Relaxed structures: Fm-3m Pt(100) on F-43m CdSe(110)

10 cells of Pt(100) on 3 of CdSe(110), with [01-3] along [001]; the film is strained by +4.2% and −1.8% in the plane and −1.6% along its normal. The learned potential PET-MAD placed the film on the substrate, for up to three pairs of terminations. DFT then relaxed up to 6 Å on each side of the interface, with the rest of the substrate held and the rest of the film rigid, and the same atoms of each slab alone.

The interface (Cd33Pt60Se33), relaxed in r2SCAN+rVV10:
126
Lattice="0 6.1109 0 -12.9632 0 0 0 0 48" pbc="T T F"
Se -10.797 1.693 7.316
Se -6.476 1.693 7.316
Se -2.155 1.693 7.316
Cd -12.958 0.479 8.048
Cd -8.637 0.479 8.048
Cd -4.316 0.479 8.048
Cd -10.798 3.071 9.541
Cd -6.477 3.071 9.541
Cd -2.156 3.071 9.541
Se -12.96 4.598 9.71
Se -8.639 4.598 9.71
Se -4.318 4.598 9.71
Se -10.798 1.574 11.778
Se -6.477 1.574 11.778
Se -2.156 1.574 11.778
Cd -12.958 0.041 11.867
Cd -8.637 0.041 11.867
Cd -4.316 0.041 11.867
Cd -10.803 3.055 13.973
Cd -6.482 3.055 13.973
Cd -2.16 3.055 13.973
Se -8.642 4.583 13.973
Se -4.321 4.583 13.973
Se 0 4.583 13.973
Cd -8.642 0 16.133
Cd -4.321 0 16.133
Cd 0 0 16.133
Se -10.803 1.528 16.133
Se -6.482 1.528 16.133
Se -2.16 1.528 16.133
Cd -10.803 3.055 18.294
Cd -6.482 3.055 18.294
Cd -2.16 3.055 18.294
Se -8.642 4.583 18.294
Se -4.321 4.583 18.294
Se 0 4.583 18.294
Cd -8.642 0 20.454
Cd -4.321 0 20.454
Cd 0 0 20.454
Se -10.803 1.528 20.454
Se -6.482 1.528 20.454
Se -2.16 1.528 20.454
Cd -10.803 3.055 22.615
Cd -6.482 3.055 22.615
Cd -2.16 3.055 22.615
Se -8.642 4.583 22.615
Se -4.321 4.583 22.615
Se 0 4.583 22.615
Cd -4.071 0.143 24.643
Cd -0.272 0.05 24.718
Cd -8.621 0.15 24.654
Se -10.909 1.416 24.711
Se -6.385 1.491 24.743
Se -2.14 1.819 24.966
Se -8.672 4.41 26.531
Cd -10.97 3.098 26.662
Cd -6.277 3.141 26.774
Se -0.111 4.623 26.949
Se -4.238 4.76 26.913
Cd -2.314 4.173 28.671
Se -7.195 1.907 28.947
Cd -8.654 5.311 28.9
Cd -11.877 5.656 28.999
Cd -5.362 5.714 29.061
Se -1.683 1.075 29.479
Se -10.646 2.303 29.493
Pt -8.569 2.922 30.781
Pt -9.935 0.355 30.929
Pt -12.618 1.581 30.924
Pt -5.855 1.578 30.949
Pt -0.917 5.207 30.935
Pt -3.457 0.309 30.996
Pt -2.273 2.866 30.999
Pt -4.723 4.004 31.083
Pt -11.313 4.058 31.054
Pt -7.206 5.257 31.104
Pt -8.027 0.995 32.924
Pt -10.613 2.167 32.946
Pt -6.722 3.364 32.942
Pt -9.273 4.638 32.877
Pt -1.473 0.977 32.978
Pt -4.118 2.181 33.014
Pt -0.244 3.434 32.966
Pt -2.777 4.609 33.001
Pt -11.884 5.834 32.962
Pt -5.345 5.866 32.995
Pt -9.935 0.342 34.883
Pt -3.443 0.347 34.909
Pt -12.517 1.577 34.895
Pt -6.079 1.567 34.891
Pt -8.66 2.806 34.865
Pt -2.155 2.785 34.91
Pt -11.217 4.014 34.887
Pt -4.775 4.02 34.909
Pt -7.364 5.241 34.873
Pt -0.855 5.242 34.917
Pt -7.997 0.962 36.806
Pt -1.515 0.962 36.806
Pt -10.589 2.184 36.806
Pt -4.107 2.184 36.806
Pt -6.7 3.406 36.806
Pt -0.219 3.406 36.806
Pt -9.293 4.628 36.806
Pt -2.811 4.628 36.806
Pt -11.885 5.851 36.806
Pt -5.404 5.851 36.806
Pt -9.942 0.35 38.732
Pt -3.46 0.35 38.732
Pt -12.534 1.573 38.732
Pt -6.053 1.573 38.732
Pt -8.645 2.795 38.732
Pt -2.164 2.795 38.732
Pt -11.238 4.017 38.732
Pt -4.756 4.017 38.732
Pt -7.349 5.239 38.732
Pt -0.867 5.239 38.732
Pt -7.998 0.963 40.613
Pt -1.516 0.963 40.613
Pt -10.591 2.185 40.613
Pt -4.109 2.185 40.613
Pt -6.702 3.407 40.613
Pt -0.22 3.407 40.613
Pt -9.294 4.629 40.613
Pt -2.813 4.629 40.613
Pt -11.887 5.851 40.613
Pt -5.405 5.851 40.613

The strained slab of Fm-3m Pt(100) alone (Pt60), relaxed in r2SCAN+rVV10:
60
Lattice="0 6.1109 0 -12.9632 0 0 0 0 23.04" pbc="T T F"
Pt -11.211 4.053 6.75
Pt -9.914 0.387 6.751
Pt -3.429 0.387 6.75
Pt -12.507 1.609 6.75
Pt -6.026 1.609 6.751
Pt -8.617 2.832 6.751
Pt -2.132 2.829 6.751
Pt -4.728 4.054 6.751
Pt -7.322 5.277 6.75
Pt -0.836 5.273 6.75
Pt -7.974 0.996 8.63
Pt -1.49 0.993 8.63
Pt -10.566 2.218 8.629
Pt -4.083 2.217 8.627
Pt -6.677 3.44 8.628
Pt -0.194 3.439 8.631
Pt -9.27 4.662 8.629
Pt -2.786 4.66 8.628
Pt -11.861 5.884 8.63
Pt -5.379 5.884 8.628
Pt -9.921 0.383 10.556
Pt -3.44 0.381 10.555
Pt -12.515 1.604 10.557
Pt -6.032 1.604 10.555
Pt -8.624 2.827 10.556
Pt -2.144 2.826 10.556
Pt -11.218 4.048 10.557
Pt -4.736 4.048 10.555
Pt -7.328 5.271 10.556
Pt -0.848 5.27 10.556
Pt -7.978 0.993 12.483
Pt -1.496 0.993 12.483
Pt -10.57 2.215 12.483
Pt -4.089 2.215 12.483
Pt -6.681 3.437 12.483
Pt -0.2 3.437 12.483
Pt -9.274 4.66 12.483
Pt -2.792 4.66 12.483
Pt -11.867 5.882 12.483
Pt -5.385 5.882 12.483
Pt -9.923 0.382 14.409
Pt -3.441 0.382 14.409
Pt -12.515 1.604 14.409
Pt -6.034 1.604 14.409
Pt -8.627 2.826 14.409
Pt -2.145 2.826 14.409
Pt -11.219 4.048 14.409
Pt -4.738 4.048 14.409
Pt -7.33 5.27 14.409
Pt -0.849 5.27 14.409
Pt -7.979 0.994 16.29
Pt -1.497 0.994 16.29
Pt -10.572 2.216 16.29
Pt -4.09 2.216 16.29
Pt -6.683 3.438 16.29
Pt -0.201 3.438 16.29
Pt -9.275 4.66 16.29
Pt -2.794 4.66 16.29
Pt -11.868 5.883 16.29
Pt -5.386 5.883 16.29
